Relaxed crystal structures

SrNbVO6 (P4/mmm), relaxed in r2SCAN:
{"group": "P4/mmm", "cell": {"a": 5.39, "c": 7.859}, "sites": [["Sr", "2e", 0, 0.5, 0.5], ["Nb", "2g", 0, 0, 0.2371], ["V", "2h", 0.5, 0.5, 0.2321], ["O", "1a", 0, 0, 0], ["O", "1b", 0, 0, 0.5], ["O", "1c", 0.5, 0.5, 0], ["O", "1d", 0.5, 0.5, 0.5], ["O", "8r", 0.258, 0.258, 0.2588]]}

SrNbVO6 (C2/c), relaxed in r2SCAN:
{"group": "C2/c", "cell": {"a": 5.138, "b": 17.997, "c": 5.54, "beta": 90.09}, "sites": [["Sr", "4e", 0, 0.4226, 0.75], ["Nb", "4c", 0.25, 0.25, 0], ["V", "4e", 0.5, 0.414, 0.25], ["O", "8f", 0.3672, 0.358, 0.0214], ["O", "8f", 0.7376, 0.4648, 0.1247], ["O", "4e", 0.5, 0.2176, 0.25], ["O", "4e", 0.5, 0.2292, 0.75]]}

SrNbVO6 (Pna21), relaxed in r2SCAN:
{"group": "Pna2_1", "cell": {"a": 10.686, "b": 5.487, "c": 7.759}, "sites": [["Sr", "4a", 0.0408, 0.5311, 0.25], ["Nb", "4a", 0.1453, 0.0166, 0.0118], ["V", "4a", 0.8576, 0.9669, 0.0257], ["O", "4a", 0.9695, 0.2121, 0.0249], ["O", "4a", 0.0225, 0.7759, 0.9648], ["O", "4a", 0.2179, 0.3682, 0.0311], ["O", "4a", 0.7892, 0.6594, 0.9457], ["O", "4a", 0.1471, 0.968, 0.2421], ["O", "4a", 0.8676, 0.8759, 0.2322]]}

SrNbVO6 (P21/c), relaxed in r2SCAN:
{"group": "P2_1/c", "cell": {"a": 5.131, "b": 17.996, "c": 7.637, "beta": 133.08}, "sites": [["Sr", "4e", 0.2515, 0.0765, 0.2479], ["Nb", "4e", 0.226, 0.2479, 0.4746], ["V", "4e", 0.2478, 0.0865, 0.7491], ["O", "4e", 0.1154, 0.5351, 0.8752], ["O", "4e", 0.1492, 0.1407, 0.5194], ["O", "4e", 0.262, 0.7303, 0.7366], ["O", "4e", 0.2432, 0.2159, 0.2531], ["O", "4e", 0.3365, 0.1435, 0.9716], ["O", "4e", 0.3859, 0.5356, 0.622]]}

SrNbVO6 (P-1), relaxed in r2SCAN:
{"group": "P-1", "cell": {"a": 5.203, "b": 7.499, "c": 7.476, "alpha": 89.99, "beta": 110.63, "gamma": 68.86}, "sites": [["Sr", "1a", 0, 0, 0], ["Sr", "1c", 0, 0.5, 0], ["Nb", "2i", 0.6436, 0.5917, 0.3781], ["V", "2i", 0.6258, 0.0912, 0.3674], ["O", "2i", 0.9825, 0.509, 0.3247], ["O", "2i", 0.9279, 0.015, 0.315], ["O", "2i", 0.3549, 0.6627, 0.1367], ["O", "2i", 0.3496, 0.1611, 0.1515], ["O", "2i", 0.6034, 0.8576, 0.4352], ["O", "2i", 0.6053, 0.34, 0.4346]]}

SrNbVO6 (P21/c), relaxed in r2SCAN:
{"group": "P2_1/n", "cell": {"a": 9.604, "b": 8.853, "c": 8.055, "beta": 117.68}, "sites": [["Sr", "4e", 0.3545, 0.152, 0.3298], ["Nb", "4e", 0.1146, -0.0155, 0.9121], ["V", "4e", 0.288, 0.3606, 0.9547], ["O", "4e", 0.0525, 0.1283, 0.0801], ["O", "4e", 0.2674, -0.1065, 0.1111], ["O", "4e", 0.1446, 0.9031, 0.7073], ["O", "4e", 0.2486, 0.1715, 0.9436], ["O", "4e", 0.1285, 0.4593, 0.924], ["O", "4e", 0.4258, 0.3836, 0.1801]]}

SrNbVO6 (Pnc2), relaxed in r2SCAN:
{"group": "Pnc2", "cell": {"a": 5.138, "b": 17.976, "c": 5.546}, "sites": [["Sr", "4c", 0.7608, 0.1729, 0.75], ["Nb", "2a", 0, 0, 0.0305], ["Nb", "2b", 0.5, 0, 0.5267], ["V", "4c", 0.2591, 0.1629, 0.2523], ["O", "4c", 0.1251, 0.1085, 0.0201], ["O", "4c", 0.3826, 0.1072, 0.4887], ["O", "4c", 0.5014, 0.2128, 0.1313], ["O", "4c", 0.0237, 0.2149, 0.3752], ["O", "4c", 0.2554, 0.9767, 0.2493], ["O", "4c", 0.7546, 0.0326, 0.7484]]}

SrNbVO6 (C2), relaxed in r2SCAN:
{"group": "C2", "cell": {"a": 18.607, "b": 5.463, "c": 5.253, "beta": 89.14}, "sites": [["Sr", "4c", 0.1709, 0.75, 0.7504], ["Nb", "2a", 0, 0.0275, 0], ["Nb", "2b", 0, 0.5305, 0.5], ["V", "4c", 0.1547, 0.2526, 0.2499], ["O", "4c", 0.1062, 0.0182, 0.0993], ["O", "4c", 0.1047, 0.4923, 0.3946], ["O", "4c", 0.2072, 0.1204, 0.4644], ["O", "4c", 0.2096, 0.3854, 0.038], ["O", "4c", 0.9833, 0.252, 0.2552], ["O", "4c", 0.0322, 0.7512, 0.7517]]}

SrNbVO6 (P21/c), relaxed in r2SCAN:
{"group": "P2_1/n", "cell": {"a": 5.842, "b": 5.606, "c": 15.338, "beta": 95.75}, "sites": [["Sr", "4e", 0.2312, 0.7372, -0.0031], ["Nb", "4e", 0.3492, 0.3187, 0.1795], ["V", "4e", 0.704, 0.8149, 0.1416], ["O", "4e", 0.1334, 0.3827, 0.0908], ["O", "4e", 0.9089, 0.8777, 0.0782], ["O", "4e", 0.4967, 0.0431, 0.1127], ["O", "4e", 0.5675, 0.5508, 0.1042], ["O", "4e", 0.2059, 0.1036, 0.2505], ["O", "4e", 0.8181, 0.7977, 0.2459]]}

SrNbVO6 (Pna21), relaxed in r2SCAN:
{"group": "Pna2_1", "cell": {"a": 5.175, "b": 5.986, "c": 14.994}, "sites": [["Sr", "4a", 0.7451, 0.4896, 0], ["Nb", "4a", 0.2938, 0.5592, 0.1725], ["V", "4a", 0.7091, 0.9354, 0.8359], ["O", "4a", 0.378, 0.3503, 0.0933], ["O", "4a", 0.0155, 0.7006, 0.1076], ["O", "4a", 0.0827, 0.4127, 0.2571], ["O", "4a", 0.6285, 0.131, 0.9067], ["O", "4a", 0.966, 0.8, 0.8943], ["O", "4a", 0.8865, 0.0842, 0.7539]]}

SrNbVO6 (P21212), relaxed in r2SCAN:
{"group": "P2_12_12", "cell": {"a": 5.595, "b": 15.221, "c": 5.834}, "sites": [["Sr", "2b", 0.5, 0, 0.0462], ["Sr", "2a", 0, 0, 0.5802], ["Nb", "4c", 0.0678, 0.1789, 0.1168], ["V", "4c", 0.5613, 0.1433, 0.4815], ["O", "4c", 0.1273, 0.0889, 0.9267], ["O", "4c", 0.6312, 0.0817, 0.7054], ["O", "4c", 0.787, 0.1136, 0.2789], ["O", "4c", 0.2975, 0.103, 0.3581], ["O", "4c", 0.856, 0.2522, 0.954], ["O", "4c", 0.5412, 0.2479, 0.5663]]}

SrNbVO6 (P21/c), relaxed in r2SCAN:
{"group": "P2_1/n", "cell": {"a": 5.726, "b": 5.783, "c": 15.28, "beta": 93.08}, "sites": [["Sr", "4e", 0.7375, 0.2296, 0.9968], ["Nb", "4e", 0.3353, 0.2984, 0.1776], ["V", "4e", 0.8378, 0.6641, 0.1423], ["O", "4e", 0.3985, 0.121, 0.0844], ["O", "4e", 0.8994, 0.8929, 0.0832], ["O", "4e", 0.0513, 0.4623, 0.1107], ["O", "4e", 0.5722, 0.5526, 0.1046], ["O", "4e", 0.1782, 0.1061, 0.2472], ["O", "4e", 0.8632, 0.733, 0.2518]]}

SrNbVO6 (P21/c), relaxed in r2SCAN:
{"group": "P2_1/c", "cell": {"a": 6.017, "b": 15.017, "c": 5.663, "beta": 88.87}, "sites": [["Sr", "4e", 0.2181, 0.9969, 0.7447], ["Nb", "4e", 0.3255, 0.172, 0.3328], ["V", "4e", 0.6549, 0.141, 0.8216], ["O", "4e", 0.1191, 0.0871, 0.3718], ["O", "4e", 0.9008, 0.0954, 0.8767], ["O", "4e", 0.4826, 0.1001, 0.0534], ["O", "4e", 0.5376, 0.0983, 0.5586], ["O", "4e", 0.2366, 0.254, 0.0961], ["O", "4e", 0.6473, 0.2518, 0.8207]]}

SrNbVO6 (P212121), relaxed in r2SCAN:
{"group": "P2_12_12_1", "cell": {"a": 10.732, "b": 7.595, "c": 5.553}, "sites": [["Sr", "4a", 0.0382, 0.2388, 0.7854], ["Nb", "4a", 0.8561, -0.0212, 0.2277], ["V", "4a", 0.1449, 0.967, 0.2657], ["O", "4a", 0.9761, 0.0271, 0.4667], ["O", "4a", 0.2222, 0.0445, 0.6031], ["O", "4a", 0.1462, 0.2399, 0.2266], ["O", "4a", 0.1331, 0.7587, 0.3798], ["O", "4a", 1.0333, 0.9589, 0.0329], ["O", "4a", 0.7961, 0.9589, 0.8801]]}

SrNbVO6 (P21/c), relaxed in r2SCAN+rVV10:
{"group": "P2_1/n", "cell": {"a": 5.795, "b": 5.587, "c": 15.235, "beta": 95.59}, "sites": [["Sr", "4e", 0.2329, 0.7397, -0.0026], ["Nb", "4e", 0.3485, 0.3186, 0.1789], ["V", "4e", 0.7039, 0.8135, 0.1429], ["O", "4e", 0.1322, 0.3828, 0.0896], ["O", "4e", 0.9133, 0.8805, 0.0808], ["O", "4e", 0.4927, 0.0396, 0.112], ["O", "4e", 0.57, 0.5489, 0.1034], ["O", "4e", 0.202, 0.1075, 0.2518], ["O", "4e", 0.8146, 0.7924, 0.2483]]}

SrNbVO6 (P212121), relaxed in r2SCAN+rVV10:
{"group": "P2_12_12_1", "cell": {"a": 10.691, "b": 7.543, "c": 5.54}, "sites": [["Sr", "4a", 0.0374, 0.239, 0.7865], ["Nb", "4a", 0.8558, -0.0198, 0.2262], ["V", "4a", 0.1454, 0.9682, 0.2662], ["O", "4a", 0.9756, 0.028, 0.4665], ["O", "4a", 0.221, 0.0453, 0.6046], ["O", "4a", 0.1467, 0.2388, 0.2273], ["O", "4a", 0.1333, 0.758, 0.383], ["O", "4a", 0.0341, 0.9576, 0.0324], ["O", "4a", 0.7972, 0.9579, 0.8774]]}

SrNbVO6 (P-1), relaxed in r2SCAN:
{"group": "P-1", "cell": {"a": 5.849, "b": 5.635, "c": 8.027, "alpha": 83.06, "beta": 74.67, "gamma": 89.39}, "sites": [["Sr", "2i", 0.2341, 0.7351, 0.991], ["Nb", "2i", 0.174, 0.2716, 0.3591], ["V", "2i", 0.5657, 0.7796, 0.2811], ["O", "2i", 0.0466, 0.3457, 0.1796], ["O", "2i", 0.8359, 0.8478, 0.1556], ["O", "2i", 0.4017, 0.0226, 0.2199], ["O", "2i", 0.4519, 0.5282, 0.2136], ["O", "2i", 0.5689, 0.7507, 0.4904], ["O", "1b", 0, 0, 0.5], ["O", "1g", 0, 0.5, 0.5]]}

SrNbVO6 (Pna21), relaxed in r2SCAN:
{"group": "Pna2_1", "cell": {"a": 15.292, "b": 5.841, "c": 5.568}, "sites": [["Sr", "4a", 0.2517, 0.0634, 0.745], ["Nb", "4a", 0.0721, 0.1137, 0.3087], ["V", "4a", 0.108, 0.4874, 0.8005], ["O", "4a", 0.1617, 0.9213, 0.3627], ["O", "4a", 0.1725, 0.7081, 0.8609], ["O", "4a", 0.1362, 0.2855, 0.0295], ["O", "4a", 0.1444, 0.3544, 0.5365], ["O", "4a", -0.0017, 0.9577, 0.092], ["O", "4a", 0.0044, 0.5729, 0.7839]]}

SrTaVO6 (P21/c), relaxed in r2SCAN:
{"group": "P2_1/c", "cell": {"a": 5.142, "b": 17.973, "c": 7.561, "beta": 132.87}, "sites": [["Sr", "4e", 0.2495, 0.0774, 0.2489], ["Ta", "4e", 0.2495, 0.2491, 0.4952], ["V", "4e", 0.25, 0.0862, 0.7503], ["O", "4e", 0.113, 0.5355, 0.8748], ["O", "4e", 0.1543, 0.1418, 0.5213], ["O", "4e", 0.25, 0.7293, 0.741], ["O", "4e", 0.2525, 0.2173, 0.2537], ["O", "4e", 0.3455, 0.1429, 0.9779], ["O", "4e", 0.3876, 0.5351, 0.6239]]}

SrTaVO6 (P21/c), relaxed in r2SCAN:
{"group": "P2_1/n", "cell": {"a": 5.845, "b": 5.593, "c": 15.368, "beta": 95.62}, "sites": [["Sr", "4e", 0.2283, 0.7345, -0.0033], ["Ta", "4e", 0.3511, 0.3249, 0.1795], ["V", "4e", 0.703, 0.8171, 0.1419], ["O", "4e", 0.1308, 0.3836, 0.0906], ["O", "4e", 0.906, 0.8775, 0.0778], ["O", "4e", 0.4976, 0.0469, 0.1138], ["O", "4e", 0.565, 0.5507, 0.1055], ["O", "4e", 0.2077, 0.1048, 0.2506], ["O", "4e", 0.8201, 0.8007, 0.2456]]}

SrNbVO6 (C2), relaxed in r2SCAN:
{"group": "C2", "cell": {"a": 15.381, "b": 5.572, "c": 5.837, "beta": 95.3}, "sites": [["Sr", "2a", 0, 0, 0], ["Sr", "2b", 0, 0.4787, 0.5], ["Nb", "4c", 0.1784, 0.4242, 0.0967], ["V", "4c", 0.1414, 0.9288, 0.462], ["O", "4c", 0.0773, 0.8666, 0.6677], ["O", "4c", 0.0887, 0.3703, 0.8829], ["O", "4c", 0.1054, 0.1939, 0.3202], ["O", "4c", 0.1144, 0.7008, 0.2526], ["O", "4c", 0.2449, 0.9457, 0.5721], ["O", "4c", 0.2478, 0.1382, 0.0423]]}

SrNbVO6 (P212121), relaxed in r2SCAN+rVV10:
{"group": "P2_12_12_1", "cell": {"a": 4.928, "b": 7.962, "c": 12.019}, "sites": [["Sr", "4a", 0.0225, 0.1236, 0.4103], ["Nb", "4a", 0.0856, 0.6583, 0.407], ["V", "4a", 0.0618, 0.6432, 0.7605], ["O", "4a", 0.0069, 0.2114, 0.6113], ["O", "4a", 0.0358, 0.9619, 0.0445], ["O", "4a", 0.0977, 0.3329, 0.0042], ["O", "4a", 0.1983, 0.2155, 0.2115], ["O", "4a", 0.213, 0.123, 0.8241], ["O", "4a", 0.2285, 0.4515, 0.7694]]}
